Relaxed structures: Al4Ti3C6

In Al4Ti3C6, one Ti atom in 12 (site 2 of 2) was replaced by Zr or Hf. All runs used one cell of 52 atoms, in which the atoms and the lattice relaxed.

Zr substituting for Ti (site 2 of 2) in Al4Ti3C6 (R-3m), 1 in 12, relaxed in r2SCAN:
{"group": "R3m", "cell": {"a": 6.452, "c": 47.262}, "sites": [["Al", "3a", 0, 0, 0.265], ["Al", "3a", 0, 0, 0.3525], ["Al", "3a", 0, 0, 0.6469], ["Al", "3a", 0, 0, 0.7344], ["Al", "9b", 0.0003, 0.5001, 0.6466], ["Al", "9b", 0.0003, 0.5002, 0.265], ["Al", "9b", 0.1668, 0.3336, 0.6862], ["Al", "9b", 0.1686, 0.3373, 0.0678], ["C", "3a", 0, 0, 0.1931], ["C", "3a", 0, 0, 0.306], ["C", "3a", 0, 0, 0.4209], ["C", "3a", 0, 0, 0.579], ["C", "3a", 0, 0, 0.6932], ["C", "3a", 0, 0, 0.8076], ["C", "9b", 0.0001, 0.5, 0.306], ["C", "9b", 0.0056, 0.5028, 0.4202], ["C", "9b", 0.1667, 0.3335, 0.9125], ["C", "9b", 0.1669, 0.3338, 0.0268], ["C", "9b", 0.1674, 0.3349, 0.5266], ["C", "9b", 0.1714, 0.3429, 0.1415], ["Ti", "3a", 0, 0, 0.5005], ["Ti", "3a", 0, 0, 0.8856], ["Ti", "9b", 0.0002, 0.5001, 0.8854], ["Ti", "9b", 0.0008, 0.5004, 0.1151], ["Ti", "9b", 0.0035, 0.5018, 0.5007], ["Zr", "3a", 0, 0, 0.1147]]}

Zr substituting for Ti (site 2 of 2) in Al4Ti3C6 (R-3m), 1 in 12, relaxed in PBEsol:
{"group": "R3m", "cell": {"a": 6.434, "c": 46.985}, "sites": [["Al", "3a", 0, 0, 0.1474], ["Al", "3a", 0, 0, 0.2356], ["Al", "3a", 0, 0, 0.7651], ["Al", "3a", 0, 0, 0.8533], ["Al", "9b", 0.0004, 0.5002, 0.1469], ["Al", "9b", 0.004, 0.502, 0.7649], ["Al", "9b", 0.1668, 0.3336, 0.1869], ["Al", "9b", 0.1668, 0.3337, 0.569], ["C", "3a", 0, 0, 0.0783], ["C", "3a", 0, 0, 0.1943], ["C", "3a", 0, 0, 0.3071], ["C", "3a", 0, 0, 0.6922], ["C", "3a", 0, 0, 0.8066], ["C", "3a", 0, 0, 0.9216], ["C", "9b", 0.0001, 0.5, 0.9215], ["C", "9b", 0.0006, 0.5003, 0.8063], ["C", "9b", 0.0013, 0.5007, 0.307], ["C", "9b", 0.0095, 0.5048, 0.6916], ["C", "9b", 0.1667, 0.3334, 0.5276], ["C", "9b", 0.1695, 0.339, 0.4125], ["Ti", "3a", 0, 0, 0.6149], ["Ti", "3a", 0, 0, 0.9994], ["Ti", "9b", 0.1668, 0.3336, 0.9484], ["Ti", "9b", 0.1671, 0.3341, 0.7178], ["Ti", "9b", 0.1684, 0.3368, 0.3326], ["Zr", "3a", 0, 0, 0.3848]]}

Zr substituting for Ti (site 2 of 2) in Al4Ti3C6 (R-3m), 1 in 12, relaxed in HSE06:
{"group": "R3m", "cell": {"a": 6.426, "c": 47.151}, "sites": [["Al", "3a", 0, 0, 0.2651], ["Al", "3a", 0, 0, 0.3525], ["Al", "3a", 0, 0, 0.6468], ["Al", "3a", 0, 0, 0.7342], ["Al", "9b", 0.0003, 0.5001, 0.6466], ["Al", "9b", 0.0003, 0.5002, 0.2651], ["Al", "9b", 0.1668, 0.3336, 0.6862], ["Al", "9b", 0.1685, 0.337, 0.0678], ["C", "3a", 0, 0, 0.193], ["C", "3a", 0, 0, 0.3059], ["C", "3a", 0, 0, 0.4215], ["C", "3a", 0, 0, 0.5784], ["C", "3a", 0, 0, 0.6933], ["C", "3a", 0, 0, 0.8078], ["C", "9b", 0.0001, 0.5, 0.3058], ["C", "9b", 0.0064, 0.5032, 0.4207], ["C", "9b", 0.1667, 0.3335, 0.9119], ["C", "9b", 0.1669, 0.3338, 0.027], ["C", "9b", 0.1675, 0.335, 0.5264], ["C", "9b", 0.1715, 0.343, 0.1416], ["Ti", "3a", 0, 0, 0.5004], ["Ti", "3a", 0, 0, 0.8856], ["Ti", "9b", 0.0003, 0.5001, 0.8854], ["Ti", "9b", 0.0006, 0.5003, 0.115], ["Ti", "9b", 0.0036, 0.5018, 0.5007], ["Zr", "3a", 0, 0, 0.1148]]}

Hf substituting for Ti (site 2 of 2) in Al4Ti3C6 (R-3m), 1 in 12, relaxed in r2SCAN:
{"group": "R3m", "cell": {"a": 6.446, "c": 47.237}, "sites": [["Al", "3a", 0, 0, 0.2654], ["Al", "3a", 0, 0, 0.3531], ["Al", "3a", 0, 0, 0.6475], ["Al", "3a", 0, 0, 0.735], ["Al", "9b", 0.0002, 0.5001, 0.6471], ["Al", "9b", 0.0037, 0.5019, 0.2655], ["Al", "9b", 0.1668, 0.3336, 0.6867], ["Al", "9b", 0.1668, 0.3336, 0.0684], ["C", "3a", 0, 0, 0.1924], ["C", "3a", 0, 0, 0.3066], ["C", "3a", 0, 0, 0.421], ["C", "3a", 0, 0, 0.579], ["C", "3a", 0, 0, 0.694], ["C", "3a", 0, 0, 0.807], ["C", "9b", 0.0001, 0.5, 0.4209], ["C", "9b", 0.0004, 0.5002, 0.3064], ["C", "9b", 0.0013, 0.5006, 0.8068], ["C", "9b", 0.0075, 0.5037, 0.1921], ["C", "9b", 0.1667, 0.3334, 0.0274], ["C", "9b", 0.1686, 0.3372, 0.913], ["Hf", "3a", 0, 0, 0.8853], ["Ti", "3a", 0, 0, 0.1145], ["Ti", "3a", 0, 0, 0.4996], ["Ti", "9b", 0.1667, 0.3334, 0.448], ["Ti", "9b", 0.1671, 0.3341, 0.2182], ["Ti", "9b", 0.1681, 0.3362, 0.8327]]}

Hf substituting for Ti (site 2 of 2) in Al4Ti3C6 (R-3m), 1 in 12, relaxed in PBEsol:
{"group": "R3m", "cell": {"a": 6.429, "c": 46.966}, "sites": [["Al", "3a", 0, 0, 0.2644], ["Al", "3a", 0, 0, 0.3527], ["Al", "3a", 0, 0, 0.6467], ["Al", "3a", 0, 0, 0.7351], ["Al", "9b", 0.0003, 0.5001, 0.6464], ["Al", "9b", 0.0003, 0.5002, 0.2644], ["Al", "9b", 0.1668, 0.3336, 0.6864], ["Al", "9b", 0.1686, 0.3372, 0.0685], ["C", "3a", 0, 0, 0.1928], ["C", "3a", 0, 0, 0.3057], ["C", "3a", 0, 0, 0.4217], ["C", "3a", 0, 0, 0.5783], ["C", "3a", 0, 0, 0.6936], ["C", "3a", 0, 0, 0.8078], ["C", "9b", 0.0001, 0.5001, 0.3057], ["C", "9b", 0.0041, 0.502, 0.421], ["C", "9b", 0.1667, 0.3334, 0.9118], ["C", "9b", 0.1669, 0.3338, 0.0271], ["C", "9b", 0.1672, 0.3344, 0.5263], ["C", "9b", 0.1705, 0.341, 0.1416], ["Hf", "3a", 0, 0, 0.1152], ["Ti", "3a", 0, 0, 0.5005], ["Ti", "3a", 0, 0, 0.885], ["Ti", "9b", 0.0002, 0.5001, 0.8849], ["Ti", "9b", 0.0008, 0.5004, 0.1156], ["Ti", "9b", 0.0029, 0.5014, 0.5006]]}

Hf substituting for Ti (site 2 of 2) in Al4Ti3C6 (R-3m), 1 in 12, relaxed in HSE06:
{"group": "R3m", "cell": {"a": 6.422, "c": 47.137}, "sites": [["Al", "3a", 0, 0, 0.2656], ["Al", "3a", 0, 0, 0.3532], ["Al", "3a", 0, 0, 0.6475], ["Al", "3a", 0, 0, 0.7349], ["Al", "9b", 0.0002, 0.5001, 0.6471], ["Al", "9b", 0.0036, 0.5018, 0.2655], ["Al", "9b", 0.1668, 0.3336, 0.6867], ["Al", "9b", 0.1668, 0.3336, 0.0683], ["C", "3a", 0, 0, 0.1923], ["C", "3a", 0, 0, 0.3066], ["C", "3a", 0, 0, 0.4216], ["C", "3a", 0, 0, 0.5785], ["C", "3a", 0, 0, 0.6941], ["C", "3a", 0, 0, 0.8071], ["C", "9b", 0.0001, 0.5001, 0.4215], ["C", "9b", 0.0004, 0.5002, 0.3063], ["C", "9b", 0.0015, 0.5008, 0.8069], ["C", "9b", 0.0083, 0.5042, 0.1919], ["C", "9b", 0.1667, 0.3334, 0.0275], ["C", "9b", 0.1692, 0.3385, 0.9125], ["Hf", "3a", 0, 0, 0.8852], ["Ti", "3a", 0, 0, 0.1145], ["Ti", "3a", 0, 0, 0.4996], ["Ti", "9b", 0.1667, 0.3335, 0.448], ["Ti", "9b", 0.167, 0.334, 0.2183], ["Ti", "9b", 0.1682, 0.3365, 0.8327]]}
